Relaxed point defects in MgZr2N3 (Pnma)

Each is one defect in a periodic cell, named by the atoms that it adds and removes. Nearby atoms may have rearranged, and its site needn't be the most stable one. Unless it was free, the lattice is the bulk crystal's, which may come from another functional.

One interstitial Be atom (BeMg16N48Zr32), relaxed in r2SCAN with the lattice free:
97
Lattice="6.438 9.0788 0.0017 -6.4005 9.0523 0.011 6.4123 0.02 9.5969" pbc="T T T"
N 0.815 3.538 0.721
Mg 0.777 1.151 0.751
Zr -2.379 5.661 0.829
Zr 4.062 5.693 0.807
N -2.351 7.919 0.786
N 4.034 7.943 0.79
N 0.855 7.968 0.845
Zr -2.348 10.192 0.816
Mg 0.791 10.196 0.781
Zr 4.016 10.184 0.83
N -2.332 12.466 0.78
N 0.852 12.474 0.819
N 4.018 12.463 0.79
Mg 0.811 14.752 0.766
N 0.872 17.013 0.826
Mg 0.861 5.859 0.987
Zr 5.66 7.961 2.348
Zr -0.8 3.423 2.366
Zr 2.456 3.428 2.433
N -0.77 5.692 2.415
N 2.453 5.698 2.423
Zr -3.985 7.941 2.419
Zr -0.787 7.964 2.397
N -3.978 10.222 2.387
N -0.756 10.211 2.416
N 2.444 10.22 2.42
N 5.665 10.238 2.364
Zr -0.762 12.475 2.373
Zr 2.431 12.479 2.429
N -0.747 14.75 2.393
N 2.466 14.75 2.385
Zr 2.453 7.972 2.47
Zr 0.849 14.747 3.946
N 0.826 3.425 3.992
N 4.037 3.425 3.978
Zr 0.844 5.683 4.032
Mg 4.001 5.7 4.02
N -2.363 7.951 3.97
N 0.835 7.96 4.029
N 4.057 7.97 3.972
N 7.252 7.97 3.989
Mg -2.412 10.211 4.017
Zr 0.843 10.231 4.015
Mg 4.015 10.235 4.025
Zr 7.267 10.239 3.966
N 0.85 12.488 4.047
N 4.079 12.49 3.955
Mg 4.029 14.759 4.023
Mg 8.89 7.982 5.519
Mg 2.508 12.489 5.536
Mg 2.435 3.412 5.572
Zr 5.581 3.432 5.576
N 2.416 5.691 5.634
N 5.621 5.694 5.567
Zr -0.797 7.948 5.614
Mg 2.45 7.959 5.585
Zr 5.607 7.978 5.574
N -0.792 10.226 5.606
N 5.631 10.231 5.559
N 8.816 10.219 5.605
Zr 5.635 12.49 5.605
N 2.436 14.749 5.594
N 5.646 14.761 5.584
N 2.392 10.242 5.652
Zr 4 5.689 7.143
Zr 7.299 5.81 7.065
Zr 10.393 10.179 7.117
N 3.949 3.405 7.164
N 4.03 7.93 7.198
N 0.806 7.961 7.209
N 7.216 7.966 7.188
N 10.42 7.958 7.18
Zr 4.041 10.194 7.162
Zr 7.214 10.215 7.225
N 4.051 12.484 7.169
N 7.22 12.498 7.198
Zr 4.063 14.771 7.18
Zr 7.237 14.777 7.237
Zr 0.813 10.206 7.256
N 7.122 3.509 7.413
Mg 5.272 3.143 8.73
N 5.561 1.103 8.757
N 5.712 5.571 8.805
N 2.43 5.672 8.807
N 8.786 5.67 8.801
Zr 2.419 7.953 8.793
Mg 5.678 7.952 8.836
Zr 8.825 7.963 8.793
N 2.425 10.215 8.815
N 5.621 10.211 8.767
N 8.824 10.223 8.805
Zr 2.606 12.43 8.768
Mg 5.701 12.488 8.83
Zr 8.766 12.486 8.794
N 5.627 14.766 8.779
Mg 5.681 17.029 8.832
Be 6.888 4.428 8.963
